Relaxed structures: Im-3m Li(111) on Pm-3m LaCd(111)

4 cells of Li(111) on 3 of LaCd(111), with [1-10] along [1-21]; the film is strained by −2.6% and −2.6% in the plane and +1.6% along its normal. The learned potential PET-MAD placed the film on the substrate, for up to three pairs of terminations. DFT then relaxed up to 6 Å on each side of the interface, with the rest of the substrate held and the rest of the film rigid, and the same atoms of each slab alone.

The interface (Cd18La18Li48), relaxed in r2SCAN+rVV10:
84
Lattice="0 9.5659 0 -8.2843 -4.7829 0 0 0 38.4" pbc="T T F"
La -5.525 -0.008 7.038
La -2.764 4.775 7.038
La -0.002 9.558 7.038
Cd -5.524 3.183 8.034
Cd -0.002 3.183 8.034
Cd -2.763 7.966 8.034
La -2.761 1.592 9.12
La -5.522 6.375 9.12
La 0.001 6.375 9.12
Cd -5.526 0 10.235
Cd -0.003 0 10.235
Cd -2.764 4.783 10.235
La -2.768 -1.597 11.388
La -5.53 3.186 11.388
La -0.007 3.186 11.388
Cd -5.523 -3.189 12.489
Cd -2.761 1.594 12.489
Cd 0 6.377 12.489
La -5.523 0 13.617
La 0 0 13.617
La -2.761 4.783 13.617
Cd -5.539 3.242 14.712
Cd -2.746 7.971 14.719
Cd -0.034 3.154 14.817
La -8.269 1.582 15.746
La -2.829 1.574 15.774
La -5.489 -3.143 15.856
Cd -0.018 0.009 16.861
Cd -2.664 4.731 16.967
Cd -5.553 0.022 17.128
La -5.524 3.256 18.052
La -2.72 7.946 18.077
La -8.258 -1.677 18.217
Cd -8.27 1.449 19.028
Cd -2.897 1.652 19.1
Cd -5.4 6.44 19.293
Li -8.13 4.774 19.663
Li -2.69 4.75 19.791
Li -5.433 -0.101 20.023
Li -2.384 -0.163 21.04
Li -6.877 2.437 21.054
Li -1.377 6.802 21.348
Li -1.477 2.498 21.362
Li -5.092 4.573 21.379
Li -6.838 -2.658 21.788
Li -7.949 -0.031 21.936
Li -4.175 1.886 21.909
Li -4.059 -2.284 21.962
Li -8.185 4.534 22.543
Li -2.656 4.593 23.288
Li -2.635 0.032 23.718
Li -6.533 2.339 23.724
Li -5.575 -0.457 23.916
Li -0.733 2.322 24.188
Li -5.553 5.093 24.233
Li -1.191 7.102 24.211
Li -3.899 2.366 25.182
Li -8.123 0.036 25.332
Li -3.861 7.141 25.345
Li -8.144 4.635 25.526
Li -6.703 -2.438 26.468
Li -2.561 -0.046 26.468
Li -6.703 2.345 26.468
Li -2.561 4.736 26.468
Li -5.32 -0.047 27.363
Li -1.178 2.345 27.363
Li -5.32 4.736 27.363
Li -1.178 7.127 27.363
Li -8.08 -0.046 28.489
Li -3.938 2.345 28.489
Li -8.08 4.737 28.489
Li -3.938 7.128 28.489
Li -6.699 -2.439 29.519
Li -2.557 -0.047 29.519
Li -6.699 2.344 29.519
Li -2.557 4.736 29.519
Li -5.318 -0.046 30.225
Li -1.175 2.346 30.225
Li -5.318 4.737 30.225
Li -1.175 7.129 30.225
Li -8.078 -0.046 31.583
Li -3.936 2.345 31.583
Li -8.078 4.737 31.583
Li -3.936 7.128 31.583

The strained slab of Im-3m Li(111) alone (Li48), relaxed in r2SCAN+rVV10:
48
Lattice="0 9.5659 0 -8.2843 -4.7829 0 0 0 25.6" pbc="T T F"
Li -6.715 -2.458 7.031
Li -2.572 -0.066 7.031
Li -6.715 2.325 7.031
Li -2.572 4.716 7.031
Li -5.331 -0.062 8.318
Li -1.189 2.329 8.318
Li -5.331 4.721 8.318
Li -1.189 7.112 8.318
Li -8.095 -0.069 9.056
Li -3.953 2.323 9.056
Li -8.095 4.714 9.056
Li -3.953 7.106 9.056
Li -6.717 -2.466 10.167
Li -2.575 -0.075 10.167
Li -6.717 2.317 10.167
Li -2.575 4.708 10.167
Li -5.334 -0.073 11.264
Li -1.192 2.319 11.264
Li -5.334 4.71 11.264
Li -1.192 7.102 11.264
Li -8.093 -0.072 12.207
Li -3.951 2.32 12.207
Li -8.093 4.711 12.207
Li -3.951 7.103 12.207
Li -6.713 -2.467 13.327
Li -2.571 -0.075 13.327
Li -6.713 2.316 13.327
Li -2.571 4.708 13.327
Li -5.33 -0.076 14.223
Li -1.188 2.316 14.223
Li -5.33 4.707 14.223
Li -1.188 7.099 14.223
Li -8.09 -0.075 15.349
Li -3.948 2.316 15.349
Li -8.09 4.708 15.349
Li -3.948 7.099 15.349
Li -6.71 -2.468 16.379
Li -2.567 -0.076 16.379
Li -6.71 2.315 16.379
Li -2.567 4.707 16.379
Li -5.328 -0.074 17.085
Li -1.186 2.317 17.085
Li -5.328 4.709 17.085
Li -1.186 7.1 17.085
Li -8.088 -0.075 18.443
Li -3.946 2.317 18.443
Li -8.088 4.708 18.443
Li -3.946 7.099 18.443

The interface (Cd18La18Li48), relaxed in r2SCAN+rVV10:
84
Lattice="0 9.5659 0 -8.2843 -4.7829 0 0 0 38.4" pbc="T T F"
Cd -8.28 -1.6 7.031
Cd -5.519 3.183 7.031
Cd -2.758 7.966 7.031
La -2.763 1.587 7.91
La -5.524 6.37 7.91
La -0.001 6.37 7.91
Cd -5.527 -0.004 8.817
Cd -2.765 4.779 8.817
Cd -0.004 9.562 8.817
La -2.767 -1.597 10.169
La -5.528 3.185 10.169
La -0.005 3.186 10.169
Cd -5.527 -3.187 11.222
Cd -2.765 1.596 11.222
Cd -0.004 6.379 11.222
La -5.523 0 12.337
La 0 0 12.337
La -2.761 4.783 12.337
Cd -2.761 -1.594 13.465
Cd -5.523 3.189 13.465
Cd 0 3.189 13.465
La -2.756 1.577 14.534
La -5.576 -3.188 14.679
La -8.269 1.64 14.77
Cd -2.82 4.723 15.459
Cd -5.386 -0.013 15.639
Cd -0.114 0.1 15.784
La -8.233 -1.399 16.811
La -5.673 3.167 16.753
La -2.746 7.793 16.969
Cd -2.802 1.601 17.708
Cd -5.712 -3.27 18.17
Cd -8.151 1.705 18.575
La -2.678 4.836 18.562
La -5.437 -0.018 18.909
La -0.285 0.131 19.108
Li -5.519 3.879 19.953
Li -0.082 3.91 20.343
Li -3.252 2.105 20.375
Li -4.151 6.797 20.487
Li -6.67 -2.933 21.15
Li -1.188 6.761 21.239
Li -2.811 -0.49 21.322
Li -6.763 1.932 21.294
Li -2.712 4.442 21.882
Li -5.531 -0.525 22.437
Li -1.127 1.946 22.355
Li -5.428 4.472 22.592
Li -8.259 4.195 23.059
Li -4.053 1.935 23.174
Li -0.019 4.577 23.32
Li -3.74 6.811 23.393
Li -6.762 -2.788 24.183
Li -2.597 -0.248 24.33
Li -6.673 2.046 24.354
Li -2.719 4.224 24.595
Li -1.224 6.801 25.189
Li -5.378 -0.414 25.415
Li -1.14 2.006 25.384
Li -5.427 4.464 25.468
Li -8.126 -0.367 26.461
Li -3.984 2.024 26.461
Li -8.126 4.416 26.461
Li -3.984 6.807 26.461
Li -6.742 -2.759 27.357
Li -2.6 -0.367 27.357
Li -6.742 2.024 27.357
Li -2.6 4.415 27.357
Li -5.36 -0.367 28.482
Li -1.218 2.025 28.482
Li -5.36 4.416 28.482
Li -1.218 6.807 28.482
Li -8.122 -0.368 29.513
Li -3.98 2.024 29.513
Li -8.122 4.415 29.513
Li -3.98 6.806 29.513
Li -6.74 -2.758 30.219
Li -2.598 -0.366 30.219
Li -6.74 2.025 30.219
Li -2.598 4.417 30.219
Li -5.359 -0.367 31.577
Li -1.216 2.025 31.577
Li -5.359 4.416 31.577
Li -1.216 6.808 31.577
